Relaxed structures: Ti6N

In Ti6N, every Ti atom was replaced by V, Zr or Mo. Each began in the structure of Ti6N, and the atoms and the lattice relaxed within its symmetry.

Ti6N (P-31m), relaxed in optB88-vdW (VASP):
{"group": "P-31m", "cell": {"a": 5.103, "c": 4.744}, "sites": [["N", "1a", 0, 0, 0], ["Ti", "6k", 0, 0.3282, 0.2598]]}

Ti6N (P-31m), relaxed in SCAN (VASP):
{"group": "P-31m", "cell": {"a": 5.106, "c": 4.737}, "sites": [["N", "1a", 0, 0, 0], ["Ti", "6k", 0, 0.3271, 0.26]]}

Ti6N (P-31m), relaxed in r2SCAN-L (VASP):
{"group": "P-31m", "cell": {"a": 5.112, "c": 4.756}, "sites": [["N", "1a", 0, 0, 0], ["Ti", "6k", 0, 0.3277, 0.2589]]}

Ti6N (P-31m), relaxed in HSE12s (our DFT code):
{"group": "P-31m", "cell": {"a": 5.086, "c": 4.723}, "sites": [["N", "1a", 0, 0, 0], ["Ti", "6k", 0, 0.3265, 0.2596]]}

Ti6N (P-31m), relaxed in LDA (CP2K):
{"group": "P-31m", "cell": {"a": 5.016, "c": 4.665}, "sites": [["N", "1a", 0, 0, 0], ["Ti", "6k", 0, 0.3282, 0.2578]]}

V6N (P-31m), unstable to distortion according to a learned potential, relaxed in optB88-vdW (VASP):
{"group": "P-31m", "cell": {"a": 4.66, "c": 4.632}, "sites": [["N", "1a", 0, 0, 0], ["V", "6k", 0, 0.3391, 0.2568]]}

V6N (P-31m), unstable to distortion according to a learned potential, relaxed in SCAN (VASP):
{"group": "P-31m", "cell": {"a": 4.634, "c": 4.626}, "sites": [["N", "1a", 0, 0, 0], ["V", "6k", 0, 0.3384, 0.257]]}

V6N (P-31m), unstable to distortion according to a learned potential, relaxed in r2SCAN-L (VASP):
{"group": "P-31m", "cell": {"a": 4.673, "c": 4.62}, "sites": [["N", "1a", 0, 0, 0], ["V", "6k", 0, 0.338, 0.2565]]}

V6N (P-31m), unstable to distortion according to a learned potential, relaxed in HSE06 (our DFT code):
{"group": "P-31m", "cell": {"a": 4.601, "c": 4.631}, "sites": [["N", "1a", 0, 0, 0], ["V", "6k", 0, 0.3387, 0.2557]]}

V6N (P-31m), unstable to distortion according to a learned potential, relaxed in HSE12s (our DFT code):
{"group": "P-31m", "cell": {"a": 4.59, "c": 4.624}, "sites": [["N", "1a", 0, 0, 0], ["V", "6k", 0, 0.3406, 0.2553]]}

Zr6N (P-31m), relaxed in optB88-vdW (VASP):
{"group": "P-31m", "cell": {"a": 5.66, "c": 5.164}, "sites": [["N", "1a", 0, 0, 0], ["Zr", "6k", 0, 0.3269, 0.2509]]}

Zr6N (P-31m), relaxed in SCAN (VASP):
{"group": "P-31m", "cell": {"a": 5.673, "c": 5.171}, "sites": [["N", "1a", 0, 0, 0], ["Zr", "6k", 0, 0.3258, 0.2496]]}

Zr6N (P-31m), relaxed in r2SCAN-L (VASP):
{"group": "P-31m", "cell": {"a": 5.675, "c": 5.19}, "sites": [["N", "1a", 0, 0, 0], ["Zr", "6k", 0, 0.3262, 0.2502]]}

Zr6N (P-31m), relaxed in HSE06 (our DFT code):
{"group": "P-31m", "cell": {"a": 5.67, "c": 5.182}, "sites": [["N", "1a", 0, 0, 0], ["Zr", "6k", 0, 0.3247, 0.2493]]}

Zr6N (P-31m), relaxed in HSE12s (our DFT code):
{"group": "P-31m", "cell": {"a": 5.675, "c": 5.184}, "sites": [["N", "1a", 0, 0, 0], ["Zr", "6k", 0, 0.3243, 0.2487]]}

Zr6N (P-31m), relaxed in LDA (CP2K):
{"group": "P-31m", "cell": {"a": 5.562, "c": 5.08}, "sites": [["N", "1a", 0, 0, 0], ["Zr", "6k", 0, 0.327, 0.2498]]}

Mo6N (P-31m), unstable to distortion according to a learned potential, relaxed in PBEsol (our DFT code):
{"group": "P-31m", "cell": {"a": 4.943, "c": 4.643}, "sites": [["Mo", "6k", 0, 0.3469, 0.2492], ["N", "1a", 0, 0, 0]]}

Mo6N (P-31m), unstable to distortion according to a learned potential, relaxed in optB88-vdW (VASP):
{"group": "P-31m", "cell": {"a": 4.999, "c": 4.687}, "sites": [["Mo", "6k", 0, 0.3483, 0.2492], ["N", "1a", 0, 0, 0]]}

Mo6N (P-31m), unstable to distortion according to a learned potential, relaxed in SCAN (VASP):
{"group": "P-31m", "cell": {"a": 4.963, "c": 4.673}, "sites": [["Mo", "6k", 0, 0.3497, 0.2486], ["N", "1a", 0, 0, 0]]}

Mo6N (P-31m), unstable to distortion according to a learned potential, relaxed in r2SCAN-L (VASP):
{"group": "P-31m", "cell": {"a": 4.995, "c": 4.687}, "sites": [["Mo", "6k", 0, 0.3482, 0.2489], ["N", "1a", 0, 0, 0]]}

Mo6N (P-31m), unstable to distortion according to a learned potential, relaxed in HSE06 (our DFT code):
{"group": "P-31m", "cell": {"a": 4.949, "c": 4.642}, "sites": [["Mo", "6k", 0, 0.3503, 0.2451], ["N", "1a", 0, 0, 0]]}

Mo6N (P-31m), unstable to distortion according to a learned potential, relaxed in HSE12s (our DFT code):
{"group": "P-31m", "cell": {"a": 4.934, "c": 4.64}, "sites": [["Mo", "6k", 0, 0.3501, 0.2451], ["N", "1a", 0, 0, 0]]}

V6N (P-31m), held on the lattice of Ti6N, relaxed in r2SCAN (our DFT code):
{"group": "P-31m", "cell": {"a": 5.115, "c": 4.752}, "sites": [["N", "1a", 0, 0, 0], ["V", "6k", 0, 0.3106, 0.2623]]}

V6N (P-31m), held on the lattice of Ti6N, relaxed in PBEsol (our DFT code):
{"group": "P-31m", "cell": {"a": 5.066, "c": 4.709}, "sites": [["N", "1a", 0, 0, 0], ["V", "6k", 0, 0.3138, 0.2599]]}

V6N (P-31m), held on the lattice of Ti6N, relaxed in optB88-vdW (VASP):
{"group": "P-31m", "cell": {"a": 5.103, "c": 4.744}, "sites": [["N", "1a", 0, 0, 0], ["V", "6k", 0, 0.3137, 0.2625]]}

V6N (P-31m), held on the lattice of Ti6N, relaxed in SCAN (VASP):
{"group": "P-31m", "cell": {"a": 5.106, "c": 4.739}, "sites": [["N", "1a", 0, 0, 0], ["V", "6k", 0, 0.3092, 0.2663]]}

V6N (P-31m), held on the lattice of Ti6N, relaxed in r2SCAN-L (VASP):
{"group": "P-31m", "cell": {"a": 5.112, "c": 4.756}, "sites": [["N", "1a", 0, 0, 0], ["V", "6k", 0, 0.3133, 0.2621]]}

V6N (P-31m), held on the lattice of Ti6N, relaxed in HSE06 (our DFT code):
{"group": "P-31m", "cell": {"a": 5.09, "c": 4.732}, "sites": [["N", "1a", 0, 0, 0], ["V", "6k", 0, 0.3039, 0.2703]]}

V6N (P-31m), held on the lattice of Ti6N, relaxed in HSE12s (our DFT code):
{"group": "P-31m", "cell": {"a": 5.085, "c": 4.725}, "sites": [["N", "1a", 0, 0, 0], ["V", "6k", 0, 0.3025, 0.2783]]}
